Relaxed structures from a DFT study of an O vacancy near the interface of Al2O3 on 4H-SiC(0001)

They can include metastable forms and reference structures, such as a clean host or a free molecule. Learned potentials proposed many of the starting structures, and made any amorphous part.

A periodic cell (Al50C75H4O80Si75), relaxed in r2SCAN:
284
Lattice="11.0974 0 0 -0.4268 11.0892 0 0.2194 0.2714 24.2736" pbc="T T T"
C 8.165 0.781 0.12
C 10.315 3.061 0.211
C 7.303 3.732 0.208
C 4.268 4.423 0.171
C 6.471 6.642 0.22
C 0.424 8.191 0.201
C 5.572 9.614 0.175
C 0.044 0.074 0.291
C 5.161 1.502 0.312
C 3.416 7.498 0.272
C 8.664 8.898 0.256
C 2.575 10.461 0.282
C 2.2 2.319 0.373
C 1.278 5.218 0.365
C 9.445 5.964 0.421
Si 6.472 0.25 0.801
Si 8.594 2.505 0.786
Si 5.595 3.255 0.837
Si 4.726 6.174 0.761
Si 6.877 8.386 0.787
Si 0.445 1.823 0.881
Si 7.717 5.435 0.899
Si 1.689 6.999 0.859
Si 3.91 9.192 0.897
Si 0.86 9.881 0.88
Si 8.986 10.667 0.853
Si 3.478 1.057 0.98
Si 2.624 4.039 0.997
Si 10.69 4.723 1.041
Si 9.9 7.683 0.982
C 6.456 0.283 2.723
C 8.587 2.508 2.722
C 5.59 3.256 2.746
C 4.722 6.212 2.703
C 6.893 8.425 2.71
C 3.46 1.045 2.824
C 0.478 1.79 2.777
C 2.604 4.011 2.844
C 7.719 5.458 2.786
C 1.737 6.953 2.769
C 9.868 7.692 2.838
C 3.877 9.19 2.772
C 0.9 9.911 2.773
C 9.009 10.654 2.753
C 10.705 4.726 2.875
Si 1.743 0.544 3.416
Si 9.855 1.29 3.393
Si 6.879 2.015 3.363
Si 3.9 2.776 3.432
Si 8.983 4.221 3.429
Si 6.005 4.983 3.386
Si 3.034 5.746 3.412
Si 8.147 7.191 3.405
Si 5.172 7.934 3.356
Si 2.173 8.677 3.408
Si 10.286 9.427 3.416
Si 7.303 10.149 3.376
Si 4.331 10.897 3.411
Si 0.897 3.498 3.458
Si 0.047 6.464 3.456
C 1.747 0.544 5.306
C 9.857 1.29 5.295
C 6.87 2.019 5.275
C 3.89 2.767 5.316
C 0.9 3.499 5.334
C 8.995 4.234 5.317
C 6.008 4.985 5.287
C 3.033 5.731 5.307
C 0.045 6.46 5.334
C 8.146 7.199 5.299
C 5.165 7.937 5.27
C 2.176 8.676 5.303
C 10.286 9.427 5.305
C 7.298 10.151 5.279
C 4.315 10.895 5.299
Si 6.448 0.294 5.915
Si 3.458 1.037 5.927
Si 0.468 1.773 5.938
Si 8.568 2.512 5.929
Si 5.601 3.26 5.921
Si 2.61 4.001 5.939
Si 10.708 4.731 5.946
Si 7.716 5.475 5.926
Si 4.74 6.219 5.926
Si 1.753 6.954 5.945
Si 9.854 7.699 5.929
Si 6.866 8.43 5.92
Si 3.887 9.168 5.922
Si 0.897 9.907 5.932
Si 9 10.654 5.92
C 6.437 0.291 7.803
C 3.456 1.039 7.811
C 0.471 1.771 7.822
C 8.562 2.514 7.82
C 5.602 3.264 7.81
C 2.609 3.997 7.825
C 10.709 4.73 7.829
C 7.726 5.481 7.81
C 4.74 6.218 7.818
C 1.751 6.945 7.829
C 9.855 7.702 7.807
C 6.862 8.431 7.811
C 3.881 9.169 7.819
C 0.9 9.899 7.817
C 8.997 10.655 7.807
Si 8.131 0.785 8.445
Si 5.168 1.536 8.431
Si 10.274 2.997 8.443
Si 4.319 4.491 8.448
Si 9.43 5.982 8.448
Si 8.568 8.929 8.444
Si 10.714 11.128 8.439
Si 2.184 2.271 8.451
Si 7.301 3.773 8.462
Si 1.322 5.219 8.461
Si 6.451 6.704 8.462
Si 3.457 7.444 8.459
Si 0.465 8.172 8.453
Si 5.587 9.658 8.464
Si 2.602 10.407 8.455
C 8.108 0.781 10.344
C 5.165 1.548 10.305
C 10.26 2.984 10.326
C 4.318 4.484 10.346
C 9.447 5.998 10.321
C 0.473 8.159 10.348
C 8.563 8.937 10.324
C 10.717 11.114 10.324
C 2.188 2.276 10.362
C 7.307 3.794 10.382
C 1.321 5.202 10.366
C 6.457 6.699 10.352
C 3.446 7.438 10.358
C 5.574 9.651 10.373
C 2.599 10.418 10.361
Si 0.465 1.759 10.91
Si 8.54 2.503 10.907
Si 5.606 3.261 10.944
Si 10.684 4.726 10.946
Si 8.986 10.656 10.919
Si 6.393 0.292 10.988
Si 3.477 1.059 10.964
Si 2.614 3.999 10.956
Si 7.778 5.537 11.043
Si 4.753 6.215 10.957
Si 1.742 6.916 10.972
Si 9.848 7.721 10.966
Si 6.864 8.421 11.004
Si 3.865 9.16 10.966
Si 0.895 9.879 10.955
H 0.498 1.714 12.385
H 4.717 6.188 12.45
O 10.585 4.671 12.53
O 6.168 0.347 12.619
O 3.615 1.143 12.643
O 8.413 2.462 12.571
O 5.58 3.18 12.62
O 2.757 4.013 12.639
O 1.822 6.869 12.637
O 9.742 7.9 12.621
O 6.904 8.285 12.604
O 3.735 9.246 12.62
O 0.872 9.681 12.601
O 9.064 10.746 12.555
O 8.01 5.692 12.679
Al 4.248 10.817 13.494
Al 3.959 2.864 13.586
Al 9.333 4.127 13.642
Al 8.118 7.449 13.564
Al 2.003 8.495 13.678
Al 10.179 9.448 13.695
Al 9.552 1.055 13.768
Al 6.888 2.378 13.768
Al 2.54 5.433 13.928
O 10.305 2.64 14.133
O 10.499 11.147 14.404
O 7.939 1.044 14.62
O 7.721 3.789 14.608
O 8.703 8.931 14.617
O 2.705 10.169 14.598
O 5.101 1.927 14.671
O 2.875 7.092 14.729
O 3.898 4.367 14.754
O 0.466 8.754 14.781
O 2.051 1.746 14.857
Al 1.111 11.109 14.874
Al 0.689 2.839 15.041
O 1.246 4.582 14.956
O 9.758 5.257 15.039
O 5.174 10.385 15.101
O 7.617 6.846 15.24
Al 7.974 5.171 15.707
Al 6.634 11.191 15.777
Al 0.129 5.525 15.975
Al 3.832 9.633 16.057
Al 8.142 8.416 16.222
Al 4.675 1.515 16.33
Al 4.404 4.371 16.439
Al 2.847 7.181 16.487
O 10.957 2.412 16.619
O 0.983 6.906 16.647
Al 0.377 8.639 16.608
O 0.599 10.723 16.613
O 6.164 4.35 16.797
O 4.523 8.005 16.834
O 2.315 8.91 16.843
O 6.364 1.403 16.91
O 7.356 10.04 16.898
O 3.479 11.148 17.007
O 9.702 8.482 17.147
O 8.858 5.073 17.311
O 3.237 5.533 17.261
Al 0.24 0.982 17.577
O 0.317 4.73 17.633
Al 6.849 2.949 17.715
Al 10.03 3.579 17.743
O 7.286 7.464 17.715
Al 1.93 10.478 17.849
O 8.532 2.631 18.094
Al 5.622 7.787 18.21
O 1.866 1.152 18.37
Al 1.854 5.202 18.4
Al 8.634 6.491 18.358
Al 3.331 2.176 18.474
O 9.672 11.222 18.544
O 0.581 9.085 18.608
Al 7.114 10.319 18.683
O 5.536 9.492 18.888
Al 9.897 9.097 18.973
O 10.658 2.598 19.202
O 2.399 3.588 19.153
O 2.69 10.024 19.348
Al 9.155 1.458 19.399
O 6.167 3.466 19.377
O 9.821 7.25 19.414
O 7.376 0.816 19.549
O 4.611 1.21 19.461
O 5.357 6.466 19.519
O 8.182 9.307 19.608
O 1.687 6.455 19.676
Al 4.305 10.492 19.667
O 8.133 5.515 19.761
Al 1.781 8.438 19.824
Al 6.473 5.125 19.948
Al 1.052 2.82 20.069
Al 5.912 2.055 20.465
O 3.383 8.144 20.594
Al 9.435 6.29 20.917
O 10.203 9.706 20.944
O 1.522 1.359 21.032
Al 4.42 6.902 21.062
O 9.621 1.171 21.198
O 0.699 4.162 21.16
Al 1.504 5.809 21.416
Al 8.515 9.187 21.403
O 4.512 10.341 21.433
Al 11.158 0.267 21.485
O 1.364 9.094 21.514
O 4.422 2.558 21.607
O 3.42 5.474 21.595
O 11.024 6.843 21.728
O 8.283 7.396 21.709
O 7.204 2.338 21.795
O 6.452 5.15 21.784
O 5.729 7.887 21.852
O 9.261 4.68 22.003
Al 3.024 9.337 22.035
O 7.27 10.364 21.964
Al 2.984 1.438 22.118
Al 8.262 0.945 22.379
Al 7.663 3.957 22.516
Al -0.007 8.522 22.523
Al 5.753 9.606 22.482
Al 3.929 4.065 22.614
Al 6.883 6.789 22.567
Al 10.856 4.174 22.712
O 2.751 10.958 23.031
O 0.383 0.356 23.14
O 3.513 8.036 23.115
O 9.364 9.148 23.114
O 2.595 2.813 23.171
O 1.227 5.242 23.206
H 5.355 1.764 23.492
H 9.718 6.277 23.607

A periodic cell (Al50C75H4O80Si75, charge +2), relaxed in HSE06:
284
Lattice="11.0974 0 0 -0.4268 11.0892 0 0.2194 0.2714 24.2736" pbc="T T T"
C 8.182 0.825 0.119
C 0.082 0.197 0.248
C 10.351 3.151 0.229
C 7.337 3.788 0.194
C 4.324 4.51 0.211
C 6.495 6.717 0.213
C 0.466 8.239 0.191
C 8.715 8.992 0.235
C 5.588 9.68 0.233
C 5.196 1.574 0.348
C 2.624 10.554 0.345
C 2.258 2.412 0.395
C 1.316 5.304 0.376
C 9.478 6.034 0.413
C 3.469 7.607 0.356
Si 6.499 0.309 0.834
Si 8.63 2.563 0.782
Si 4.768 6.257 0.806
Si 6.913 8.466 0.788
Si 0.493 1.916 0.891
Si 5.639 3.325 0.871
Si 7.745 5.498 0.891
Si 1.733 7.07 0.89
Si 0.886 9.973 0.855
Si 9.033 10.754 0.855
Si 3.516 1.145 1.039
Si 2.668 4.126 1.014
Si 9.932 7.755 0.982
Si 3.945 9.287 0.997
Si 10.73 4.8 1.065
C 6.489 0.347 2.746
C 8.62 2.566 2.717
C 4.759 6.281 2.729
C 6.932 8.485 2.713
C 0.517 1.864 2.783
C 5.628 3.32 2.768
C 7.751 5.517 2.778
C 1.776 7.026 2.785
C 9.9 7.757 2.832
C 3.913 9.27 2.843
C 0.926 9.981 2.756
C 9.047 10.719 2.75
C 3.497 1.12 2.867
C 2.641 4.087 2.859
C 10.738 4.796 2.889
Si 1.773 0.611 3.422
Si 9.893 1.354 3.391
Si 6.916 2.075 3.375
Si 9.014 4.279 3.424
Si 6.041 5.045 3.398
Si 3.069 5.815 3.431
Si 8.179 7.248 3.402
Si 5.21 8.001 3.38
Si 2.201 8.751 3.422
Si 10.318 9.492 3.412
Si 7.339 10.209 3.379
Si 4.369 10.971 3.45
Si 3.934 2.849 3.454
Si 0.935 3.566 3.466
Si 0.081 6.531 3.458
C 1.778 0.594 5.31
C 9.888 1.342 5.292
C 6.902 2.07 5.283
C 3.923 2.823 5.332
C 0.934 3.551 5.339
C 9.023 4.281 5.311
C 6.04 5.034 5.295
C 3.062 5.786 5.319
C 0.074 6.515 5.33
C 8.177 7.245 5.295
C 5.197 7.986 5.285
C 2.2 8.732 5.31
C 10.317 9.479 5.3
C 7.329 10.2 5.28
C 4.347 10.953 5.325
Si 6.48 0.344 5.919
Si 3.488 1.09 5.932
Si 0.499 1.821 5.93
Si 8.598 2.56 5.924
Si 5.633 3.308 5.927
Si 2.642 4.053 5.944
Si 10.736 4.782 5.929
Si 7.748 5.52 5.92
Si 4.771 6.265 5.929
Si 1.778 7.008 5.94
Si 9.883 7.749 5.919
Si 6.899 8.477 5.914
Si 3.914 9.219 5.923
Si 0.925 9.959 5.932
Si 9.03 10.703 5.911
C 6.461 0.328 7.807
C 3.484 1.077 7.819
C 0.5 1.806 7.813
C 8.589 2.55 7.82
C 5.63 3.296 7.822
C 2.64 4.03 7.833
C 10.735 4.771 7.809
C 7.754 5.513 7.807
C 4.766 6.247 7.821
C 1.772 6.985 7.821
C 9.88 7.74 7.798
C 6.888 8.466 7.8
C 3.901 9.207 7.819
C 0.926 9.941 7.818
C 9.023 10.691 7.8
Si 8.155 0.814 8.429
Si 5.193 1.568 8.435
Si 2.209 2.299 8.443
Si 10.309 3.036 8.409
Si 1.346 5.254 8.432
Si 9.458 6.017 8.428
Si 6.477 6.738 8.444
Si 3.48 7.475 8.436
Si 0.487 8.213 8.438
Si 8.591 8.961 8.424
Si 5.611 9.687 8.443
Si 10.737 11.164 8.425
Si 7.325 3.805 8.456
Si 4.351 4.518 8.455
Si 2.626 10.448 8.453
C 8.122 0.798 10.332
C 5.187 1.566 10.326
C 10.299 3.016 10.284
C 1.342 5.223 10.327
C 9.473 6.02 10.304
C 6.479 6.716 10.325
C 3.462 7.452 10.327
C 0.489 8.193 10.338
C 8.576 8.957 10.303
C 5.589 9.662 10.345
C 10.733 11.14 10.312
C 2.206 2.288 10.36
C 7.332 3.809 10.399
C 4.349 4.491 10.378
C 2.621 10.455 10.373
Si 8.599 2.519 10.828
Si 0.478 1.781 10.888
Si 2.619 4.01 10.918
Si 10.714 4.751 10.907
Si 4.778 6.245 10.939
Si 1.755 6.935 10.908
Si 9.861 7.745 10.938
Si 3.879 9.165 10.917
Si 0.911 9.91 10.948
Si 9.004 10.67 10.88
Si 6.404 0.285 10.975
Si 3.498 1.097 10.986
Si 5.638 3.259 10.959
Si 7.802 5.565 11.014
Si 6.876 8.434 10.973
H 0.467 1.738 12.369
H 4.749 6.258 12.424
O 8.574 2.457 12.507
O 10.661 4.676 12.5
O 9.064 10.743 12.523
O 6.136 0.275 12.607
O 2.694 3.989 12.599
O 8.018 5.72 12.643
O 1.805 6.861 12.576
O 9.723 7.911 12.595
O 6.884 8.296 12.573
O 3.727 9.218 12.576
O 0.886 9.724 12.601
O 3.661 1.208 12.712
O 5.651 3.084 12.723
Al 4.161 10.775 13.375
Al 8.078 7.415 13.509
Al 7.16 2.485 13.6
Al 3.964 3.049 13.581
Al 9.485 4.125 13.641
Al 1.96 8.466 13.624
Al 9.588 1.044 13.722
Al 10.055 9.428 13.657
Al 2.485 5.49 13.799
O 10.333 2.607 14.194
O 4.046 4.759 14.402
O 7.82 3.813 14.538
O 10.354 11.058 14.472
O 7.915 1.099 14.554
O 8.613 8.893 14.589
O 2.693 10.033 14.592
O 2.766 7.113 14.671
O 0.41 8.774 14.725
Al 0.973 10.847 14.871
O 1.903 1.443 14.97
O 1.32 4.424 14.955
O 9.813 5.246 15.027
Al 0.707 2.662 15.134
O 4.97 10.811 15.137
O 7.618 6.785 15.196
O 4.339 2.575 15.374
Al 8.06 5.152 15.66
Al 7.096 0.18 15.764
Al 4.512 4.358 16.02
Al 0.176 5.362 15.953
Al 3.687 9.513 16.057
Al 4.654 1.077 16.19
Al 8.087 8.339 16.181
Al 2.782 7.037 16.409
Al 0.273 8.504 16.531
O 0.921 6.792 16.568
O 0.504 10.467 16.633
O 10.941 2.235 16.721
O 6.129 4.285 16.731
O 4.477 7.953 16.727
O 2.222 8.733 16.82
O 7.249 10.004 16.82
O 6.269 1.416 16.869
O 3.249 5.324 17.051
O 9.627 8.389 17.121
O 3.386 10.96 17.128
O 8.813 4.941 17.299
Al 0.157 0.717 17.549
O 0.316 4.569 17.583
O 7.206 7.364 17.639
Al 6.83 2.951 17.696
Al 10.012 3.434 17.792
Al 1.824 10.175 17.907
O 8.487 2.519 18.109
Al 5.561 7.725 18.13
Al 1.927 4.939 18.251
Al 8.498 6.349 18.331
O 1.713 0.723 18.502
O 9.503 11.127 18.494
O 0.491 8.91 18.643
Al 7.065 10.268 18.632
O 5.492 9.406 18.825
Al 9.786 8.909 18.984
O 2.299 3.357 19.064
Al 2.894 1.681 19.339
O 6.07 3.399 19.332
O 9.736 7.07 19.339
O 2.764 9.477 19.284
O 10.54 2.591 19.386
O 7.282 0.745 19.548
Al 9.121 1.341 19.462
O 1.806 6.253 19.455
O 5.151 6.476 19.484
O 8.036 9.162 19.537
O 4.522 1.007 19.581
Al 1.67 8.064 19.66
Al 4.245 10.292 19.66
O 7.929 5.495 19.76
Al 6.279 5.078 19.961
Al 0.922 2.94 20.213
Al 5.969 1.973 20.443
O 10.028 9.392 20.829
O 1.983 1.619 20.903
Al 9.361 6.254 20.894
Al 4.227 6.905 21.042
O 9.591 0.803 21.2
O 0.712 4.296 21.221
O 2.622 7.745 21.175
Al 8.328 9.108 21.344
Al 1.621 5.91 21.433
O 4.28 10.032 21.387
O 4.573 2.557 21.647
O 3.472 5.381 21.579
O -0.016 6.907 21.573
O 7.303 2.286 21.736
Al 10.615 10.855 21.715
O 6.371 5.048 21.8
O 8.226 7.345 21.75
O 5.591 7.749 21.8
O 1.042 9.699 21.798
O 9.265 4.715 21.974
O 7.068 10.233 21.979
Al 2.74 9.433 22.21
Al 3.14 1.552 22.25
Al 8.219 0.807 22.397
Al 7.687 3.914 22.496
Al 6.789 6.714 22.563
Al -0.058 8.43 22.55
Al 5.5 9.444 22.594
Al 4.108 4.101 22.656
Al 10.872 4.323 22.767
O 0.349 0.712 23.103
O 9.39 9.288 23.072
O 2.877 11.093 23.133
O 2.703 2.932 23.222
O 1.229 5.417 23.231
O 3.723 8.415 23.275
H 5.406 1.827 23.529
H 9.718 6.33 23.595

A periodic cell (Al50C75H4O80Si75, charge +1, net moment 1 μB), relaxed in HSE06:
284
Lattice="11.0974 0 0 -0.4268 11.0892 0 0.2194 0.2714 24.2736" pbc="T T T"
C 8.166 0.775 0.133
C 10.317 3.057 0.217
C 7.307 3.728 0.217
C 4.271 4.417 0.184
C 6.475 6.638 0.233
C 0.428 8.184 0.215
C 5.576 9.608 0.192
C 0.047 0.069 0.294
C 5.165 1.498 0.325
C 3.421 7.492 0.279
C 8.672 8.892 0.252
C 2.577 10.456 0.284
C 2.203 2.314 0.381
C 1.279 5.21 0.359
C 9.449 5.959 0.427
Si 6.474 0.246 0.816
Si 8.598 2.501 0.797
Si 4.729 6.171 0.775
Si 6.885 8.382 0.8
Si 0.448 1.818 0.891
Si 5.599 3.251 0.85
Si 7.722 5.43 0.911
Si 1.695 6.989 0.869
Si 3.911 9.188 0.911
Si 0.863 9.878 0.893
Si 8.991 10.66 0.862
Si 3.481 1.051 0.993
Si 2.624 4.034 1.007
Si 10.694 4.718 1.047
Si 9.903 7.679 0.995
C 6.46 0.281 2.731
C 8.592 2.506 2.727
C 4.727 6.209 2.71
C 6.898 8.423 2.717
C 3.463 1.042 2.834
C 0.481 1.787 2.783
C 5.595 3.254 2.754
C 7.724 5.456 2.793
C 1.741 6.95 2.774
C 9.872 7.691 2.846
C 3.881 9.188 2.782
C 0.904 9.909 2.781
C 9.013 10.651 2.759
C 2.608 4.01 2.851
C 10.709 4.724 2.88
Si 1.746 0.543 3.421
Si 9.859 1.287 3.396
Si 6.884 2.013 3.367
Si 3.905 2.775 3.436
Si 8.988 4.219 3.432
Si 6.009 4.981 3.39
Si 3.038 5.745 3.417
Si 8.151 7.189 3.409
Si 5.177 7.933 3.36
Si 2.177 8.675 3.412
Si 10.289 9.426 3.421
Si 7.307 10.147 3.381
Si 4.335 10.895 3.417
Si 0.901 3.496 3.46
Si 0.051 6.462 3.459
C 1.752 0.546 5.309
C 9.862 1.291 5.295
C 6.875 2.019 5.276
C 3.896 2.768 5.317
C 0.904 3.499 5.335
C 8.999 4.234 5.317
C 6.013 4.986 5.288
C 3.038 5.733 5.308
C 0.05 6.462 5.334
C 8.15 7.201 5.3
C 5.17 7.939 5.271
C 2.181 8.677 5.304
C 10.291 9.43 5.308
C 7.302 10.152 5.281
C 4.32 10.896 5.303
Si 6.453 0.295 5.914
Si 3.464 1.039 5.924
Si 0.473 1.774 5.934
Si 8.573 2.512 5.925
Si 5.607 3.26 5.917
Si 2.615 4.003 5.932
Si 10.712 4.732 5.94
Si 7.722 5.477 5.92
Si 4.745 6.221 5.921
Si 1.757 6.956 5.939
Si 9.859 7.702 5.925
Si 6.871 8.432 5.917
Si 3.891 9.169 5.919
Si 0.903 9.909 5.93
Si 9.004 10.656 5.919
C 6.441 0.294 7.804
C 3.463 1.044 7.81
C 0.477 1.775 7.819
C 8.568 2.516 7.816
C 5.611 3.267 7.807
C 2.615 4.001 7.818
C 10.714 4.735 7.822
C 7.733 5.487 7.802
C 4.747 6.223 7.813
C 1.756 6.951 7.823
C 9.861 7.709 7.803
C 6.867 8.435 7.807
C 3.884 9.174 7.816
C 0.906 9.905 7.816
C 9 10.661 7.807
Si 8.133 0.791 8.443
Si 5.175 1.539 8.424
Si 2.189 2.276 8.439
Si 10.279 3.001 8.429
Si 7.312 3.779 8.447
Si 4.327 4.495 8.431
Si 1.329 5.224 8.443
Si 9.437 5.989 8.435
Si 3.461 7.449 8.445
Si 0.471 8.179 8.443
Si 8.572 8.934 8.434
Si 2.608 10.415 8.448
Si 10.718 11.133 8.429
Si 6.458 6.709 8.45
Si 5.59 9.659 8.454
C 5.174 1.556 10.304
C 10.264 2.991 10.312
C 4.329 4.49 10.328
C 1.331 5.21 10.344
C 9.459 6.01 10.309
C 6.466 6.704 10.341
C 3.449 7.442 10.345
C 0.48 8.17 10.341
C 8.565 8.946 10.315
C 10.72 11.122 10.313
C 8.103 0.79 10.351
C 2.192 2.286 10.353
C 7.324 3.808 10.363
C 5.573 9.649 10.363
C 2.606 10.434 10.36
Si 0.467 1.767 10.892
Si 8.547 2.516 10.892
Si 5.628 3.275 10.904
Si 2.623 4.009 10.926
Si 10.697 4.734 10.913
Si 4.76 6.221 10.934
Si 1.746 6.921 10.947
Si 9.854 7.735 10.949
Si 3.862 9.161 10.943
Si 0.899 9.891 10.94
Si 8.989 10.667 10.9
Si 6.384 0.284 10.988
Si 3.483 1.082 10.954
Si 7.793 5.549 11.025
Si 6.867 8.424 10.988
H 0.491 1.719 12.369
H 4.722 6.195 12.427
O 10.629 4.68 12.499
O 9.067 10.765 12.538
O 6.12 0.281 12.616
O 3.627 1.192 12.648
O 8.433 2.502 12.569
O 5.634 3.221 12.586
O 2.776 4.036 12.611
O 1.822 6.87 12.62
O 9.745 7.93 12.608
O 6.902 8.292 12.59
O 3.699 9.24 12.608
O 0.876 9.7 12.589
O 8.038 5.708 12.661
Al 4.17 10.823 13.424
Al 4.041 2.972 13.521
Al 8.131 7.471 13.53
Al 9.386 4.135 13.598
Al 2.003 8.508 13.644
Al 9.556 1.09 13.731
Al 10.151 9.488 13.662
Al 6.921 2.482 13.79
Al 2.503 5.465 13.876
O 10.327 2.655 14.125
O 10.455 11.163 14.41
O 7.942 1.095 14.603
O 7.773 3.852 14.621
O 8.697 8.953 14.61
O 2.725 10.168 14.612
O 5.149 2.129 14.684
O 3.916 4.472 14.684
O 2.84 7.116 14.718
O 0.475 8.849 14.769
Al 1.052 11.032 14.904
O 2.01 1.655 14.955
O 1.285 4.543 14.961
O 9.844 5.287 14.986
Al 0.697 2.796 15.064
O 7.655 6.864 15.217
O 5.063 10.67 15.243
Al 8.154 5.24 15.64
Al 6.728 11.245 15.809
Al 0.177 5.491 15.98
Al 4.799 1.214 16.118
Al 3.756 9.657 16.116
Al 8.146 8.419 16.213
Al 4.423 4.559 16.33
Al 2.784 7.204 16.472
O 10.915 2.404 16.632
O 0.942 6.928 16.601
Al 0.323 8.644 16.583
O 0.512 10.67 16.646
O 4.489 8.046 16.827
O 6.366 1.401 16.929
O 6.026 4.276 16.884
O 2.266 8.919 16.856
O 7.357 10.035 16.89
O 3.361 11.214 17.074
O 3.215 5.554 17.235
O 9.683 8.469 17.162
O 8.896 5.103 17.277
Al 0.153 0.953 17.57
O 0.351 4.71 17.632
O 7.264 7.457 17.686
Al 6.804 2.94 17.769
Al 10.028 3.58 17.763
Al 1.81 10.411 17.917
O 8.503 2.678 18.126
Al 5.611 7.795 18.21
O 1.75 1.064 18.431
Al 1.889 5.132 18.424
Al 8.61 6.494 18.356
Al 3.272 1.95 18.522
O 9.564 11.237 18.524
O 0.563 9.067 18.651
Al 7.14 10.323 18.697
O 5.543 9.496 18.875
Al 9.881 9.049 19.012
O 2.417 3.478 19.103
O 10.636 2.603 19.22
Al 9.12 1.48 19.425
O 6.136 3.45 19.422
O 9.81 7.221 19.414
O 2.692 9.979 19.351
O 4.602 1.158 19.484
O 5.348 6.47 19.518
O 7.361 0.817 19.553
O 8.166 9.269 19.62
O 8.112 5.503 19.739
O 1.71 6.405 19.675
Al 4.304 10.435 19.702
Al 1.771 8.402 19.864
Al 6.455 5.119 19.963
Al 1.043 2.784 20.075
Al 5.884 2.045 20.506
O 3.372 8.121 20.622
Al 9.428 6.268 20.921
O 10.188 9.7 20.936
O 1.516 1.341 21.055
Al 4.423 6.889 21.085
O 9.609 1.161 21.21
O 0.724 4.136 21.165
Al 1.515 5.782 21.427
Al 8.51 9.171 21.424
Al 11.139 0.251 21.508
O 1.355 9.076 21.536
O 4.504 10.309 21.456
O 4.402 2.526 21.628
O 3.428 5.452 21.603
O 11.032 6.823 21.716
O 8.286 7.377 21.713
O 7.196 2.325 21.809
O 6.457 5.144 21.791
O 5.734 7.869 21.861
O 9.265 4.666 21.991
O 7.264 10.349 21.974
Al 3.014 9.318 22.069
Al 2.963 1.424 22.158
Al 8.253 0.931 22.398
Al 7.666 3.947 22.527
Al 5.75 9.584 22.507
Al 3.928 4.048 22.636
Al 6.889 6.776 22.584
Al -0.006 8.489 22.552
Al 10.86 4.171 22.718
O 3.53 8.028 23.137
O 9.363 9.126 23.125
O 2.747 10.943 23.056
O 0.377 0.337 23.154
O 2.593 2.804 23.198
O 1.228 5.24 23.215
H 5.361 1.764 23.505
H 9.717 6.272 23.612
